Relaxed crystal structures

AgPt2Se4 (P2/m), relaxed in r2SCAN:
{"group": "P2/m", "cell": {"a": 6.57, "b": 7.494, "c": 7.176, "beta": 117.7}, "sites": [["Ag", "2m", 0.2333, 0, 0.4176], ["Pt", "1b", 0, 0.5, 0], ["Pt", "1h", 0.5, 0.5, 0.5], ["Pt", "2j", 0.5, 0.2555, 0], ["Se", "2m", 0.2467, 0, 0.7857], ["Se", "2n", 0.2258, 0.5, 0.7943], ["Se", "4o", 0.3011, 0.2779, 0.2256]]}

BaTa2Se4 (Pbcm), relaxed in r2SCAN:
{"group": "Pbcm", "cell": {"a": 6.118, "b": 16.305, "c": 7.043}, "sites": [["Ba", "4d", 0.1942, 0.0013, 0.25], ["Ta", "4d", 0.827, 0.2518, 0.25], ["Ta", "4c", 0.33, 0.25, 0], ["Se", "8e", -0.0051, 0.1495, 0.0017], ["Se", "4d", 0.5053, 0.1505, 0.25], ["Se", "4d", 0.4869, 0.3515, 0.25]]}

SrNb2Se4 (Pbcm), relaxed in r2SCAN:
{"group": "Pbcm", "cell": {"a": 6.136, "b": 15.541, "c": 7.072}, "sites": [["Sr", "4d", 0.1863, 0.0015, 0.25], ["Nb", "4d", 0.8281, 0.2511, 0.25], ["Nb", "4c", 0.3338, 0.25, 0], ["Se", "8e", -0.0026, 0.1442, 0.001], ["Se", "4d", 0.5056, 0.1446, 0.25], ["Se", "4d", 0.4909, 0.3566, 0.25]]}

CaNb2Se4 (Pbcn), relaxed in r2SCAN:
{"group": "Pbcn", "cell": {"a": 14.657, "b": 7.054, "c": 6.152}, "sites": [["Ca", "4c", 0, 0.1642, 0.25], ["Nb", "8d", 0.2504, 0.3704, 0.0896], ["Se", "8d", 0.1394, 0.3844, 0.4265], ["Se", "8d", 0.1356, 0.8787, 0.4178]]}

CaNb2Se4 (Pbcm), relaxed in r2SCAN:
{"group": "Pbcm", "cell": {"a": 6.099, "b": 14.885, "c": 7.035}, "sites": [["Ca", "4d", 0.1809, 0.0009, 0.25], ["Nb", "4d", 0.8273, 0.2506, 0.25], ["Nb", "4c", 0.3346, 0.25, 0], ["Se", "8e", -0.0022, 0.139, 0.0011], ["Se", "4d", 0.5031, 0.139, 0.25], ["Se", "4d", 0.4929, 0.3618, 0.25]]}

BaRh2Se4 (P21/m), relaxed in r2SCAN:
{"group": "P2_1/m", "cell": {"a": 6.567, "b": 7.552, "c": 7.518, "beta": 106.95}, "sites": [["Ba", "2e", 0.194, 0.25, 0.0103], ["Rh", "2d", 0.5, 0, 0.5], ["Rh", "2e", 0.0073, 0.25, 0.503], ["Se", "4f", 0.1088, -0.0008, 0.3273], ["Se", "2e", 0.6209, 0.25, 0.3279], ["Se", "2e", 0.4017, 0.25, 0.6765]]}

MgNb2Se4 (Pbcn), relaxed in r2SCAN:
{"group": "Pbcn", "cell": {"a": 13.726, "b": 6.982, "c": 6.072}, "sites": [["Mg", "4c", 0, 0.1511, 0.25], ["Nb", "8d", 0.2494, 0.3728, 0.0848], ["Se", "8d", 0.1295, 0.3774, 0.4204], ["Se", "8d", 0.1267, 0.8794, 0.4162]]}

SrNb2Se4 (P212121), relaxed in r2SCAN:
{"group": "P2_12_12_1", "cell": {"a": 6.135, "b": 15.538, "c": 7.075}, "sites": [["Sr", "4a", 0.4388, 0.0016, 0.3745], ["Nb", "4a", 0.0845, 0.2506, 0.3761], ["Nb", "4a", 0.081, 0.2495, 0.8739], ["Se", "4a", 0.2478, 0.144, 0.125], ["Se", "4a", 0.25, 0.1433, 0.625], ["Se", "4a", 0.7585, 0.1448, 0.3741], ["Se", "4a", 0.7416, 0.1444, 0.876]]}

BaSc2Se4 (Pnma), relaxed in HSEsol:
{"group": "Pnma", "cell": {"a": 12.31, "b": 3.966, "c": 14.378}, "sites": [["Ba", "4c", 0.7611, 0.25, 0.6677], ["Sc", "4c", 0.4215, 0.25, 0.0987], ["Sc", "4c", 0.4395, 0.25, 0.6079], ["Se", "4c", 0.2044, 0.25, 0.1506], ["Se", "4c", 0.1204, 0.25, 0.4764], ["Se", "4c", 0.5262, 0.25, 0.7836], ["Se", "4c", 0.4168, 0.25, 0.425]]}

SrNb2Se4 (Pmmn), relaxed in r2SCAN:
{"group": "Pmmn", "origin": 2, "cell": {"a": 7.073, "b": 15.519, "c": 6.137}, "sites": [["Sr", "4e", 0.25, 0.0018, 0.1871], ["Nb", "2a", 0.25, 0.25, 0.8349], ["Nb", "2b", 0.25, 0.75, 0.1725], ["Nb", "4f", 0.0025, 0.25, 0.3371], ["Se", "8g", -0.0011, 0.1441, 0.0008], ["Se", "4e", 0.25, 0.1436, 0.5112], ["Se", "4e", 0.25, 0.8559, 0.5081]]}
